Relaxed surfaces of SnTaS2 (R-3m)

Miller indices refer to the conventional cell with roughly a = 3.4 Å, c = 25.9 Å. A slab's termination, or an adsorbate's site, needn't be the most stable one. Unless it was free, the lattice is the bulk crystal's, which may come from another functional.

A (0001) slab (4 S, 2 Sn and 2 Ta atoms), relaxed in r2SCAN with the first 3 atoms held:
8
Lattice="3.3347 0 0 -1.6674 2.888 0 0 0 29.7505" pbc="T T F"
Sn 0 1.925 13.437
S 0 1.925 16.313
Ta 0 0 17.869
S 0 0 7.457
Ta 1.667 0.963 8.997
S 0 1.925 10.543
S 1.667 0.963 19.432
Sn 1.667 0.963 22.108
